Relaxed surfaces of CaPd3Au2 (P6/mmm)

Miller indices refer to the conventional cell with roughly a = 5.4 Å, c = 4.5 Å. A slab's termination, or an adsorbate's site, needn't be the most stable one. Unless it was free, the lattice is the bulk crystal's, which may come from another functional.

A (0001) slab (4 Au, 2 Ca and 6 Pd atoms), relaxed in RPBE with the first 6 atoms held:
12
Lattice="5.5077 0 0 -2.7539 4.7698 0 0 0 21.9085" pbc="T T F"
Pd 2.754 0 6.291
Pd -1.377 2.385 6.291
Pd 1.377 2.385 6.291
Ca 0 0 8.556
Au 2.754 1.59 8.556
Au 0 3.18 8.556
Pd 2.754 0 10.875
Pd -1.377 2.385 10.875
Pd 1.377 2.385 10.875
Ca 0 0 12.558
Au 2.754 1.59 13.224
Au 0 3.18 13.224

A (0001) slab with CO added as an adsorbate (4 Au, 1 C, 2 Ca, 1 O and 6 Pd atoms), relaxed in RPBE with the first 6 atoms held:
14
Lattice="5.5077 0 0 -2.7539 4.7698 0 0 0 21.9085" pbc="T T F"
Au 2.754 1.59 6.209
Au 0 3.18 6.209
Ca 0 0 6.868
Pd 2.754 0 8.556
Pd -1.377 2.385 8.556
Pd 1.377 2.385 8.556
Au 2.757 1.589 10.837
Au -0.001 3.183 10.849
Ca 0.001 0.005 11.22
Pd -1.365 2.395 13.159
Pd 1.367 2.397 13.152
Pd 0 4.761 13.161
C 2.749 1.599 14.472
O 2.743 1.604 15.659
